Relaxed surfaces of Ir2Si3Te3 (R-3)

Miller indices refer to the conventional cell with roughly a = 12.5 Å, c = 15.3 Å. A slab's termination, or an adsorbate's site, needn't be the most stable one. Unless it was free, the lattice is the bulk crystal's, which may come from another functional.

A (0001) slab (16 Ir, 24 Si and 24 Te atoms), relaxed in RPBE:
64
Lattice="12.6094 0 0 6.3047 10.9201 0 0 0 24.7444" pbc="T T F"
Te 13.896 9.026 7.193
Te 8.72 10.371 7.221
Te 13.202 5.479 7.37
Te 8.597 1.348 8.05
Te 7.165 6.753 8.095
Te 3.098 2.938 8.156
Ir 6.274 0.015 8.694
Ir 6.47 10.851 8.703
Ir 9.447 5.392 8.8
Ir 15.642 5.559 8.753
Si 15.26 7.886 9.004
Si 10.518 9.877 9.026
Si 11.648 4.619 9.117
Si 5.179 1.931 9.617
Si 5.27 5.514 9.629
Si 10.548 0.005 9.69
Si 8.372 3.53 9.664
Si 7.466 9.019 9.736
Si 1.06 1.803 9.795
Si 13.655 10.367 10.64
Si 14.674 4.838 10.699
Si 9.498 6.654 10.708
Ir 6.274 3.668 10.853
Ir 15.7 9.2 10.892
Ir 12.659 3.606 10.986
Ir 9.487 9.005 10.952
Te 10.336 2.256 11.24
Te 5.456 7.904 11.202
Te 3.074 0.794 11.271
Te 7.633 5.432 12.331
Te 7.116 1.619 12.381
Te 4.092 3.911 12.385
Te 11.281 5.488 12.414
Te 14.822 7.009 12.359
Te 11.798 9.301 12.363
Te 13.458 3.016 13.543
Te 8.578 8.664 13.505
Te 15.84 10.126 13.474
Ir 9.427 1.916 13.792
Ir 6.255 7.314 13.759
Ir 3.214 1.72 13.852
Ir 12.64 7.252 13.891
Si 9.416 4.266 14.037
Si 4.24 6.082 14.045
Si 5.26 0.553 14.104
Si 17.854 9.117 14.949
Si 11.448 1.902 15.008
Si 13.644 5.406 15.115
Si 10.543 7.39 15.081
Si 13.735 8.989 15.127
Si 8.366 10.915 15.055
Si 7.266 6.301 15.627
Si 8.396 1.043 15.719
Si 3.654 3.034 15.741
Ir 9.468 5.528 15.945
Ir 12.445 0.069 16.042
Ir 3.272 5.361 15.991
Ir 12.64 10.905 16.051
Te 11.749 4.167 16.65
Te 15.816 7.982 16.588
Te 10.317 9.572 16.695
Te 5.712 5.441 17.374
Te 10.194 0.549 17.524
Te 5.019 1.894 17.551

A (0001) slab with H added as an adsorbate (1 H, 16 Ir, 24 Si and 24 Te atoms, net moment 0.7 μB), relaxed in RPBE with the first 45 atoms held:
65
Lattice="12.6094 0 0 6.3047 10.9201 0 0 0 24.7444" pbc="T T F"
Te 13.896 9.026 5.943
Te 8.72 10.371 5.971
Te 13.202 5.479 6.12
Te 8.597 1.348 6.8
Te 7.165 6.753 6.845
Te 3.098 2.938 6.906
Ir 6.274 0.015 7.444
Ir 9.447 5.392 7.55
Ir 15.642 5.559 7.503
Ir 6.47 10.851 7.453
Si 15.26 7.886 7.754
Si 10.518 9.877 7.776
Si 11.648 4.619 7.867
Si 10.548 0.005 8.44
Si 5.179 1.931 8.367
Si 8.372 3.53 8.414
Si 5.27 5.514 8.379
Si 1.06 1.803 8.545
Si 7.466 9.019 8.486
Si 14.674 4.838 9.449
Si 13.655 10.367 9.39
Si 9.498 6.654 9.458
Ir 6.274 3.668 9.603
Ir 15.7 9.2 9.642
Ir 12.659 3.606 9.736
Ir 9.487 9.005 9.702
Te 3.074 0.794 10.021
Te 10.336 2.256 9.99
Te 5.456 7.904 9.952
Te 7.116 1.619 11.131
Te 4.092 3.911 11.135
Te 7.633 5.432 11.081
Te 14.822 7.009 11.109
Te 11.798 9.301 11.113
Te 11.281 5.488 11.164
Te 15.84 10.126 12.224
Te 13.458 3.016 12.293
Te 8.578 8.664 12.255
Ir 9.427 1.916 12.542
Ir 6.255 7.314 12.509
Ir 3.214 1.72 12.602
Ir 12.64 7.252 12.641
Si 9.416 4.266 12.787
Si 4.24 6.082 12.795
Si 5.26 0.553 12.854
Si 5.263 9.107 13.74
Si 2.056 0.048 13.846
Si 11.468 1.926 13.822
Si 10.541 7.403 13.809
Si 13.625 5.408 13.859
Si 13.737 8.995 13.858
Si 7.269 6.28 14.339
Si 8.446 1.012 14.471
Si 3.615 3.056 14.453
Ir 3.251 5.356 14.74
Ir 9.464 5.547 14.693
Ir 6.353 0.006 14.797
Ir 12.524 0.154 14.834
Te 15.775 7.988 15.332
Te 11.722 4.23 15.407
Te 10.326 9.584 15.434
H 13.3 1.307 15.708
Te 5.672 5.288 16.079
Te 5.146 1.98 16.249
Te 10.204 0.615 16.288

A (0001) slab with H added as an adsorbate (1 H, 16 Ir, 24 Si and 24 Te atoms, net moment 0.6 μB), relaxed in RPBE with the first 45 atoms held:
65
Lattice="12.6094 0 0 6.3047 10.9201 0 0 0 24.7444" pbc="T T F"
Te 13.896 9.026 5.943
Te 8.72 10.371 5.971
Te 13.202 5.479 6.12
Te 8.597 1.348 6.8
Te 7.165 6.753 6.845
Te 3.098 2.938 6.906
Ir 6.274 0.015 7.444
Ir 9.447 5.392 7.55
Ir 15.642 5.559 7.503
Ir 6.47 10.851 7.453
Si 15.26 7.886 7.754
Si 10.518 9.877 7.776
Si 11.648 4.619 7.867
Si 10.548 0.005 8.44
Si 5.179 1.931 8.367
Si 8.372 3.53 8.414
Si 5.27 5.514 8.379
Si 1.06 1.803 8.545
Si 7.466 9.019 8.486
Si 14.674 4.838 9.449
Si 13.655 10.367 9.39
Si 9.498 6.654 9.458
Ir 6.274 3.668 9.603
Ir 15.7 9.2 9.642
Ir 12.659 3.606 9.736
Ir 9.487 9.005 9.702
Te 3.074 0.794 10.021
Te 10.336 2.256 9.99
Te 5.456 7.904 9.952
Te 7.116 1.619 11.131
Te 4.092 3.911 11.135
Te 7.633 5.432 11.081
Te 14.822 7.009 11.109
Te 11.798 9.301 11.113
Te 11.281 5.488 11.164
Te 15.84 10.126 12.224
Te 13.458 3.016 12.293
Te 8.578 8.664 12.255
Ir 9.427 1.916 12.542
Ir 6.255 7.314 12.509
Ir 3.214 1.72 12.602
Ir 12.64 7.252 12.641
Si 9.416 4.266 12.787
Si 4.24 6.082 12.795
Si 5.26 0.553 12.854
Si 17.823 9.087 13.726
Si 11.454 1.904 13.754
Si 10.532 7.39 13.814
Si 8.349 10.914 13.798
Si 13.621 5.426 13.932
Si 13.744 8.985 13.886
Si 7.25 6.247 14.341
Si 8.433 1.033 14.472
Si 3.593 3.078 14.469
Ir 9.452 5.532 14.694
Ir 6.358 0.01 14.8
Ir 12.435 0.063 14.791
Ir 3.196 5.328 14.817
Te 11.707 4.164 15.39
Te 15.811 8 15.396
Te 10.321 9.594 15.434
Te 5.656 5.27 16.102
Te 10.208 0.549 16.287
Te 5.135 1.966 16.252
H 15.164 5.04 16.309

A (0001) slab with H added as an adsorbate (1 H, 16 Ir, 24 Si and 24 Te atoms), relaxed in RPBE with the first 45 atoms held:
65
Lattice="12.6094 0 0 6.3047 10.9201 0 0 0 24.7444" pbc="T T F"
Te 13.896 9.026 5.943
Te 8.72 10.371 5.971
Te 13.202 5.479 6.12
Te 8.597 1.348 6.8
Te 7.165 6.753 6.845
Te 3.098 2.938 6.906
Ir 6.274 0.015 7.444
Ir 9.447 5.392 7.55
Ir 15.642 5.559 7.503
Ir 6.47 10.851 7.453
Si 15.26 7.886 7.754
Si 10.518 9.877 7.776
Si 11.648 4.619 7.867
Si 10.548 0.005 8.44
Si 5.179 1.931 8.367
Si 8.372 3.53 8.414
Si 5.27 5.514 8.379
Si 1.06 1.803 8.545
Si 7.466 9.019 8.486
Si 14.674 4.838 9.449
Si 13.655 10.367 9.39
Si 9.498 6.654 9.458
Ir 6.274 3.668 9.603
Ir 15.7 9.2 9.642
Ir 12.659 3.606 9.736
Ir 9.487 9.005 9.702
Te 3.074 0.794 10.021
Te 10.336 2.256 9.99
Te 5.456 7.904 9.952
Te 7.116 1.619 11.131
Te 4.092 3.911 11.135
Te 7.633 5.432 11.081
Te 14.822 7.009 11.109
Te 11.798 9.301 11.113
Te 11.281 5.488 11.164
Te 15.84 10.126 12.224
Te 13.458 3.016 12.293
Te 8.578 8.664 12.255
Ir 9.427 1.916 12.542
Ir 6.255 7.314 12.509
Ir 3.214 1.72 12.602
Ir 12.64 7.252 12.641
Si 9.416 4.266 12.787
Si 4.24 6.082 12.795
Si 5.26 0.553 12.854
Si 17.849 9.124 13.712
Si 2.065 0.012 13.785
Si 11.456 1.907 13.756
Si 10.556 7.392 13.841
Si 13.64 5.413 13.868
Si 13.739 8.994 13.88
Si 7.305 6.235 14.315
Si 8.459 1.04 14.473
Si 3.236 2.915 14.673
Ir 3.264 5.347 14.723
Ir 9.486 5.524 14.696
Ir 6.382 0.033 14.798
Ir 12.46 0.079 14.788
Te 15.84 7.974 15.309
Te 11.748 4.181 15.413
Te 10.324 9.629 15.432
H 2.114 2.444 15.607
Te 5.676 5.096 15.991
Te 5.224 1.997 16.239
Te 10.217 0.561 16.291

A (0001) slab with H added as an adsorbate (1 H, 16 Ir, 24 Si and 24 Te atoms), relaxed in RPBE with the first 45 atoms held:
65
Lattice="12.6094 0 0 6.3047 10.9201 0 0 0 24.7444" pbc="T T F"
Te 13.896 9.026 5.943
Te 8.72 10.371 5.971
Te 13.202 5.479 6.12
Te 8.597 1.348 6.8
Te 7.165 6.753 6.845
Te 3.098 2.938 6.906
Ir 6.274 0.015 7.444
Ir 9.447 5.392 7.55
Ir 15.642 5.559 7.503
Ir 6.47 10.851 7.453
Si 15.26 7.886 7.754
Si 10.518 9.877 7.776
Si 11.648 4.619 7.867
Si 10.548 0.005 8.44
Si 5.179 1.931 8.367
Si 8.372 3.53 8.414
Si 5.27 5.514 8.379
Si 1.06 1.803 8.545
Si 7.466 9.019 8.486
Si 14.674 4.838 9.449
Si 13.655 10.367 9.39
Si 9.498 6.654 9.458
Ir 6.274 3.668 9.603
Ir 15.7 9.2 9.642
Ir 12.659 3.606 9.736
Ir 9.487 9.005 9.702
Te 3.074 0.794 10.021
Te 10.336 2.256 9.99
Te 5.456 7.904 9.952
Te 7.116 1.619 11.131
Te 4.092 3.911 11.135
Te 7.633 5.432 11.081
Te 14.822 7.009 11.109
Te 11.798 9.301 11.113
Te 11.281 5.488 11.164
Te 15.84 10.126 12.224
Te 13.458 3.016 12.293
Te 8.578 8.664 12.255
Ir 9.427 1.916 12.542
Ir 6.255 7.314 12.509
Ir 3.214 1.72 12.602
Ir 12.64 7.252 12.641
Si 9.416 4.266 12.787
Si 4.24 6.082 12.795
Si 5.26 0.553 12.854
Si 17.859 9.103 13.728
Si 11.457 1.899 13.761
Si 10.54 7.382 13.806
Si 8.339 10.918 13.798
Si 13.646 5.422 13.883
Si 13.728 8.996 13.869
Si 3.594 3.096 14.437
Si 7.28 6.303 14.357
Si 8.404 1.038 14.466
Ir 9.469 5.531 14.696
Ir 12.437 0.068 14.786
Ir 3.281 5.382 14.762
Ir 12.639 10.917 14.809
Te 11.732 4.2 15.417
Te 15.758 8.001 15.375
Te 10.306 9.53 15.412
Te 5.682 5.647 16.198
Te 10.181 0.516 16.272
Te 4.991 1.814 16.373
H 5.897 3.305 16.424
